Relaxed crystal structures

Zr6SiBr12 (R-3), relaxed in r2SCAN+rVV10:
{"group": "R-3", "cell": {"a": 13.781, "c": 9.426}, "sites": [["Zr", "18f", 0.0446, 0.1565, 0.339], ["Br", "18f", 0.0242, 0.588, 0.1606], ["Br", "18f", 0.0527, 0.1845, 0.8346], ["Si", "3b", 0, 0, 0.5]]}

CoZr16Br31 (R3m), relaxed in r2SCAN+rVV10:
{"group": "R3m", "cell": {"a": 14.133, "c": 20.635}, "sites": [["Co", "3a", 0, 0, 0.2765], ["Zr", "3a", 0, 0, 0.8668], ["Zr", "9b", 0.1668, 0.8332, 0.1998], ["Zr", "9b", 0.9179, 0.0821, 0.1982], ["Zr", "9b", 0.4167, 0.5833, 0.2003], ["Zr", "18c", 0.4167, 0.0833, 0.2002], ["Br", "9b", 0.2498, 0.7502, 0.289], ["Br", "9b", 0.7501, 0.2499, 0.2887], ["Br", "9b", 0.5, 0.5, 0.289], ["Br", "18c", 0.2481, 0.0004, 0.2883], ["Br", "3a", 0, 0, 0.1069], ["Br", "9b", 0.2506, 0.7494, 0.1112], ["Br", "9b", 0.75, 0.25, 0.1116], ["Br", "9b", 0.5, 0.5, 0.1115], ["Br", "18c", 0.2506, -0.0008, 0.1105]]}

CuZr16Br31 (R3m), relaxed in r2SCAN+rVV10:
{"group": "R3m", "cell": {"a": 14.108, "c": 20.616}, "sites": [["Cu", "3a", 0, 0, 0.2903], ["Zr", "3a", 0, 0, 0.867], ["Zr", "9b", 0.166, 0.834, 0.1996], ["Zr", "9b", 0.9186, 0.0814, 0.1983], ["Zr", "9b", 0.4167, 0.5833, 0.2001], ["Zr", "18c", 0.416, 0.083, 0.2002], ["Br", "9b", 0.2496, 0.7504, 0.2887], ["Br", "9b", 0.7503, 0.2497, 0.2889], ["Br", "9b", 0.4999, 0.5001, 0.289], ["Br", "18c", 0.2473, 0.0002, 0.2885], ["Br", "3a", 0, 0, 0.1079], ["Br", "9b", 0.2504, 0.7496, 0.1107], ["Br", "9b", 0.75, 0.25, 0.1116], ["Br", "9b", 0.5001, 0.4999, 0.1114], ["Br", "18c", 0.2504, 0.0002, 0.1105]]}

Co2Zr25Br48 (R3m), relaxed in r2SCAN+rVV10:
{"group": "R3m", "cell": {"a": 17.674, "c": 20.577}, "sites": [["Co", "3a", 0, 0, 0.2815], ["Co", "3a", 0, 0, 0.1185], ["Zr", "3a", 0, 0, 0.867], ["Zr", "9b", 0.0646, 0.9354, 0.1999], ["Zr", "9b", 0.2667, 0.7333, 0.1996], ["Zr", "9b", 0.4667, 0.5333, 0.1998], ["Zr", "9b", 0.8666, 0.1334, 0.2], ["Zr", "18c", 0.0668, 0.3334, 0.1999], ["Zr", "18c", 0.4666, 0.1333, 0.2003], ["Br", "9b", 0.2, 0.8, 0.2886], ["Br", "9b", 0.3999, 0.6001, 0.2885], ["Br", "9b", 0.6002, 0.3998, 0.2896], ["Br", "9b", 0.8, 0.2, 0.289], ["Br", "18c", 0.1997, 0.0004, 0.2891], ["Br", "18c", 0.3999, -0.0002, 0.2888], ["Br", "9b", 0.1999, 0.8001, 0.111], ["Br", "9b", 0.3997, 0.6003, 0.1104], ["Br", "9b", 0.6, 0.4, 0.1115], ["Br", "9b", 0.7999, 0.2001, 0.1114], ["Br", "18c", 0.1998, 0.0004, 0.1107], ["Br", "18c", 0.4, 0.0002, 0.1111]]}

Ni2Zr25Br48 (R3m), relaxed in r2SCAN+rVV10:
{"group": "R3m", "cell": {"a": 17.657, "c": 20.581}, "sites": [["Ni", "3a", 0, 0, 0.2813], ["Ni", "3a", 0, 0, 0.1187], ["Zr", "3a", 0, 0, 0.8671], ["Zr", "9b", 0.0628, 0.9372, 0.2], ["Zr", "9b", 0.2665, 0.7335, 0.1998], ["Zr", "9b", 0.4667, 0.5333, 0.1999], ["Zr", "9b", 0.8661, 0.1339, 0.2001], ["Zr", "18c", 0.0665, 0.3328, 0.2], ["Zr", "18c", 0.4665, 0.1333, 0.2004], ["Br", "9b", 0.1998, 0.8002, 0.2887], ["Br", "9b", 0.3999, 0.6001, 0.2887], ["Br", "9b", 0.6002, 0.3998, 0.2897], ["Br", "9b", 0.7999, 0.2001, 0.2895], ["Br", "18c", 0.1986, 0.0003, 0.2891], ["Br", "18c", 0.3997, -0.0003, 0.289], ["Br", "9b", 0.1997, 0.8003, 0.1113], ["Br", "9b", 0.3997, 0.6003, 0.1106], ["Br", "9b", 0.6, 0.4, 0.1116], ["Br", "9b", 0.7998, 0.2002, 0.1111], ["Br", "18c", 0.1987, 0.0004, 0.1111], ["Br", "18c", 0.3998, 0.0001, 0.1112]]}

CrZr6Br12 (R-3), relaxed in r2SCAN:
{"group": "R-3", "cell": {"a": 14.125, "c": 9.624}, "sites": [["Zr", "18f", 0.0437, 0.156, 0.3511], ["Br", "18f", 0.0274, 0.5864, 0.1641], ["Br", "18f", 0.0499, 0.1766, 0.8242], ["Cr", "3b", 0, 0, 0.5]]}

BeZr4Ta2Br12 (P-1), relaxed in r2SCAN+rVV10:
{"group": "P-1", "cell": {"a": 8.403, "b": 8.4, "c": 8.445, "alpha": 107.3, "beta": 107.01, "gamma": 107.45}, "sites": [["Be", "1a", 0, 0, 0], ["Zr", "2i", 0.0333, 0.1024, 0.2994], ["Zr", "2i", 0.102, 0.3015, 0.0345], ["Ta", "2i", 0.2865, 0.0319, 0.0957], ["Br", "2i", 0.0823, 0.2317, 0.6854], ["Br", "2i", 0.1506, 0.4607, 0.3802], ["Br", "2i", 0.2359, 0.6938, 0.0827], ["Br", "2i", 0.322, 0.9271, 0.7826], ["Br", "2i", 0.3808, 0.1464, 0.4467], ["Br", "2i", 0.4579, 0.3728, 0.15]]}

Zr6VBr11 (P-1), relaxed in r2SCAN+rVV10:
{"group": "P-1", "cell": {"a": 8.7, "b": 16.563, "c": 8.707, "alpha": 114.7, "beta": 108, "gamma": 96.27}, "sites": [["V", "2i", -0.0192, 0.2217, 0.1198], ["Zr", "2i", 0.0919, 0.3838, 0.3668], ["Zr", "2i", 0.9493, 0.1733, 0.3403], ["Zr", "2i", 0.0122, 0.2787, -0.0915], ["Zr", "2i", 0.8609, 0.0639, 0.8614], ["Zr", "2i", 0.2723, 0.2124, 0.2048], ["Zr", "2i", 0.6931, 0.2385, 1.0417], ["Br", "2i", 0.0637, 0.3421, 0.6411], ["Br", "2i", 1.2582, 0.1374, 0.4331], ["Br", "2i", 0.1791, 0.0205, -0.0791], ["Br", "2i", 0.6996, 0.3, 0.7999], ["Br", "2i", 0.3393, 0.2599, 0.9609], ["Br", "2i", 0.7819, 0.42, 0.3201], ["Br", "2i", 0.9055, 0.103, 0.601], ["Br", "2i", 0.4193, 0.3824, 0.4856], ["Br", "2i", 0.6208, 0.1801, 0.2755], ["Br", "2i", 0.1416, 0.4594, 0.159], ["Br", "2i", 0.5374, 0.0618, 0.7625]]}

CoZr7Br6 (R-3), relaxed in r2SCAN:
{"group": "R-3", "cell": {"a": 9.275, "c": 28.666}, "sites": [["Co", "6c", 0, 0, 0.6016], ["Zr", "6c", 0, 0, 0.2091], ["Zr", "18f", 0.2246, 0.0445, 0.5439], ["Zr", "18f", 0.5277, 0.905, 0.5401], ["Br", "18f", 0.2879, 0.8578, 0.6069], ["Br", "18f", 0.715, 0.1411, 0.6084]]}

NiZr19Br19 (R-3), relaxed in r2SCAN+rVV10:
{"group": "R-3", "cell": {"a": 15.344, "c": 28.139}, "sites": [["Ni", "6c", 0, 0, 0.308], ["Zr", "6c", 0, 0, 0.2109], ["Zr", "18f", 0.1582, 0.8944, 0.2082], ["Zr", "18f", 0.3159, 0.7901, 0.2079], ["Zr", "18f", 0.6318, 0.5791, 0.208], ["Zr", "18f", 0.7888, 0.4727, 0.2074], ["Zr", "18f", 0.2641, 0.1583, 0.2082], ["Zr", "18f", 0.5789, 0.9477, 0.2081], ["Br", "6c", 0, 0, 0.3914], ["Br", "18f", 0.1573, 0.8955, 0.3916], ["Br", "18f", 0.315, 0.7965, 0.3896], ["Br", "18f", 0.6324, 0.5779, 0.3918], ["Br", "18f", 0.7894, 0.4733, 0.3921], ["Br", "18f", 0.2632, 0.1582, 0.3916], ["Br", "18f", 0.5789, 0.9472, 0.3914]]}

Zr6SiBr8Cl4 (P-1), relaxed in r2SCAN:
{"group": "P-1", "cell": {"a": 8.487, "b": 8.564, "c": 8.594, "alpha": 107.27, "beta": 106.73, "gamma": 107.12}, "sites": [["Si", "1a", 0, 0, 0], ["Zr", "2i", 0.0633, 0.1162, 0.3216], ["Zr", "2i", 0.1183, 0.3151, 0.0473], ["Zr", "2i", 0.3222, 0.0533, 0.1273], ["Br", "2i", 0.0784, 0.2244, 0.6871], ["Br", "2i", 0.1565, 0.4632, 0.386], ["Br", "2i", 0.2245, 0.6847, 0.0714], ["Br", "2i", 0.3127, 0.9258, 0.7799], ["Cl", "2i", 0.3807, 0.1413, 0.4534], ["Cl", "2i", 0.4494, 0.3687, 0.1432]]}

Hf2Zr4SiBr12 (P-1), relaxed in r2SCAN+rVV10:
{"group": "P-1", "cell": {"a": 8.537, "b": 8.523, "c": 8.525, "alpha": 107.22, "beta": 107.03, "gamma": 107.62}, "sites": [["Si", "1a", 0, 0, 0], ["Zr", "2i", 0.0499, 0.117, 0.3177], ["Zr", "2i", 0.1166, 0.3171, 0.0482], ["Hf", "2i", 0.3143, 0.0478, 0.1137], ["Br", "2i", 0.0743, 0.2257, 0.6836], ["Br", "2i", 0.1484, 0.4684, 0.3865], ["Br", "2i", 0.2273, 0.6897, 0.074], ["Br", "2i", 0.3204, 0.9299, 0.7813], ["Br", "2i", 0.3897, 0.1495, 0.4609], ["Br", "2i", 0.4683, 0.3846, 0.1522]]}

FeZr6Br12 (R-3), relaxed in r2SCAN+rVV10:
{"group": "R-3", "cell": {"a": 13.823, "c": 9.429}, "sites": [["Zr", "18f", 0.0444, 0.1567, 0.3468], ["Br", "18f", 0.0237, 0.5871, 0.1642], ["Br", "18f", 0.0516, 0.1816, 0.8317], ["Fe", "3b", 0, 0, 0.5]]}
